Relaxed point defects in Ga11O15N (P1)

Each is one defect in a periodic cell, named by the atoms that it adds and removes. Nearby atoms may have rearranged, and its site needn't be the most stable one. Unless it was free, the lattice is the bulk crystal's, which may come from another functional.

Ga in place of one N atom (Ga45N3O60, charge +6), loosely relaxed in r2SCAN:
108
Lattice="-5.5862 -5.8649 8.1673 -5.5415 5.9113 8.1714 -11.5974 0.0025 -0.0103" pbc="T T T"
O -11.647 0.065 2.072
O -5.844 0.229 2.119
O -8.817 0.073 2.233
Ga -7.419 1.34 2.156
Ga -4.272 1.342 2.178
Ga -13.031 1.496 2.15
Ga -10.29 1.497 2.158
O -2.874 0.096 2.261
Ga -11.668 -1.523 3.102
Ga -5.788 -1.513 3.118
O -4.247 -1.418 4.125
O -7.382 1.49 4.091
O -4.329 1.522 4.13
Ga -8.742 -2.903 4.219
Ga -8.741 0.016 4.24
O -10.113 1.435 4.195
O -13.195 1.469 4.158
Ga -2.997 -2.871 4.321
O -13.154 -1.435 4.305
O -10.082 -1.438 4.282
O -7.36 -1.423 4.25
Ga -8.879 2.983 4.33
Ga -2.99 -0.012 4.359
Ga -2.959 2.979 4.364
Ga -11.677 1.494 5.318
Ga -5.865 1.561 5.288
O -14.295 -2.906 6.205
O -8.685 -2.78 6.211
Ga -7.081 -1.402 6.241
O -8.676 -0.108 6.197
O -14.334 0.014 6.217
O -8.627 2.917 6.206
O -14.319 3.014 6.215
O -11.536 -2.794 6.27
Ga -13.139 -1.419 6.322
Ga -10.11 -1.417 6.259
O -5.867 0.042 6.308
O -5.886 3.067 6.31
Ga -12.942 4.421 6.258
Ga -7.383 4.378 6.343
O -5.851 -2.83 6.387
O -11.548 -0.117 6.391
O -11.62 2.967 6.403
Ga -14.349 -4.437 7.197
Ga -8.528 -4.378 7.235
Ga -14.307 1.52 7.257
Ga -8.536 1.453 7.289
Ga -11.498 -2.953 8.135
O -7.081 -1.405 8.24
Ga -17.159 0.024 8.194
Ga -17.144 3.026 8.211
O -7.011 4.496 8.224
Ga -11.3 5.862 8.159
O -7.007 -4.481 8.294
O -15.877 -4.44 8.271
Ga -17.151 -2.836 8.272
O -10.172 -1.507 8.328
O -15.851 1.493 8.305
O -7.014 1.464 8.346
Ga -11.32 3.013 8.285
O -15.883 4.484 8.251
O -12.778 4.513 8.267
O -12.782 -4.343 8.422
O -10.123 -4.312 8.403
O -12.813 -1.508 8.36
O -15.871 -1.395 8.362
Ga -11.487 -0.005 8.43
O -12.821 1.395 8.414
O -10.078 1.38 8.374
O -10.047 4.492 8.413
Ga -14.371 4.427 9.251
Ga -8.557 -1.416 9.419
Ga -8.492 4.43 9.373
Ga -14.406 -1.405 9.455
N -17.25 -3.048 10.2
O -17.23 0.121 10.248
N -17.209 2.872 10.2
N -11.418 2.863 10.238
Ga -15.818 1.554 10.323
Ga -7.024 1.561 10.317
O -14.269 -3.057 10.417
O -8.6 -3.059 10.373
O -8.514 0.188 10.417
Ga -12.841 1.574 10.381
Ga -9.988 1.566 10.393
O -14.323 2.925 10.412
O -8.497 2.886 10.437
O -11.434 0.107 10.471
O -14.329 0.207 10.465
Ga -17.217 -1.498 11.248
O -15.664 -1.442 12.245
O -9.706 -1.433 12.189
Ga -11.37 -0.83 12.197
O -18.754 1.526 12.301
O -18.71 -1.451 12.418
O -9.844 1.523 12.397
O -15.662 1.561 12.362
O -12.98 1.556 12.368
O -13.064 -1.439 12.487
Ga -20.065 0.022 12.477
Ga -14.48 0.009 12.522
Ga -17.237 1.508 13.386
Ga -11.415 1.66 13.465
O -11.43 -0.058 14.16
O -19.88 -0.025 14.355
O -14.208 0.027 14.401
O -17.198 0.061 14.487
Ga -11.132 0.009 16.258

Ga in place of one N atom (Ga45N3O60, charge +5, atomic moments summing to 0.6 μB), loosely relaxed in r2SCAN:
108
Lattice="-5.5862 -5.8649 8.1673 -5.5415 5.9113 8.1714 -11.5974 0.0025 -0.0103" pbc="T T T"
O -11.647 0.065 2.075
O -5.847 0.147 2.096
Ga -13.049 1.492 2.14
Ga -10.268 1.494 2.146
O -8.772 0.115 2.232
Ga -7.317 1.439 2.153
Ga -4.369 1.434 2.169
O -2.925 0.138 2.257
Ga -11.666 -1.518 3.108
Ga -5.787 -1.515 3.107
O -4.251 -1.427 4.131
O -7.382 1.493 4.11
Ga -8.741 -2.9 4.224
Ga -8.727 0.02 4.223
O -10.112 1.431 4.192
O -13.194 1.463 4.151
O -4.328 1.521 4.15
Ga -2.997 -2.867 4.325
O -13.149 -1.44 4.309
O -10.085 -1.439 4.291
O -7.357 -1.43 4.252
Ga -3 -0.01 4.343
Ga -8.878 2.976 4.323
Ga -2.957 2.973 4.347
Ga -11.676 1.476 5.308
Ga -5.864 1.568 5.293
O -14.309 -2.913 6.205
O -8.676 -2.785 6.21
Ga -7.085 -1.403 6.238
O -8.679 -0.114 6.193
O -14.326 0.006 6.208
O -8.624 2.914 6.202
O -14.325 3.008 6.202
Ga -12.944 4.411 6.25
Ga -13.133 -1.442 6.343
Ga -10.12 -1.442 6.286
O -5.871 0.046 6.312
O -5.884 3.072 6.324
Ga -7.38 4.375 6.343
O -11.541 -2.805 6.367
O -5.853 -2.832 6.382
O -11.548 -0.121 6.389
O -11.625 2.948 6.391
Ga -14.343 -4.453 7.194
Ga -8.53 -4.392 7.231
Ga -14.308 1.514 7.246
Ga -8.537 1.447 7.284
Ga -11.302 5.851 8.149
O -7.077 -1.401 8.239
Ga -17.164 0.029 8.198
Ga -17.139 3.036 8.221
O -12.782 4.481 8.25
O -7.016 4.503 8.231
O -7 -4.482 8.283
O -15.882 -4.44 8.258
O -10.094 -4.37 8.347
Ga -11.5 -2.959 8.316
Ga -17.153 -2.841 8.27
O -10.151 -1.477 8.328
O -15.849 1.496 8.305
O -7.018 1.467 8.35
Ga -11.323 3.009 8.276
O -15.874 4.493 8.271
O -12.811 -4.413 8.37
O -12.837 -1.478 8.362
O -15.88 -1.39 8.364
Ga -11.491 -0.003 8.422
O -12.826 1.399 8.413
O -10.077 1.382 8.37
O -10.042 4.467 8.38
Ga -14.351 4.462 9.27
Ga -8.555 -1.405 9.419
Ga -8.512 4.462 9.379
Ga -14.412 -1.396 9.456
N -17.249 -3.059 10.197
N -17.207 2.877 10.203
N -11.416 2.855 10.235
O -17.231 0.123 10.251
Ga -18.619 1.573 10.314
Ga -15.82 1.561 10.33
O -14.287 -3.044 10.414
O -8.582 -3.042 10.371
O -8.51 0.201 10.422
Ga -12.842 1.58 10.381
Ga -9.987 1.573 10.389
O -14.323 2.936 10.417
O -8.495 2.9 10.438
O -11.437 0.108 10.463
O -14.336 0.219 10.471
Ga -17.217 -1.506 11.242
O -15.664 -1.445 12.243
O -9.702 -1.429 12.187
Ga -11.374 -0.856 12.159
O -18.744 1.534 12.313
O -18.711 -1.454 12.407
O -9.842 1.524 12.393
O -15.668 1.569 12.376
O -12.979 1.555 12.366
O -13.065 -1.445 12.48
Ga -20.062 0.024 12.475
Ga -14.486 0.008 12.52
Ga -17.235 1.527 13.436
Ga -11.413 1.652 13.462
O -11.424 -0.064 14.158
O -19.888 -0.038 14.344
O -14.192 0.016 14.385
O -17.191 0.027 14.465
Ga -11.131 0.012 16.251
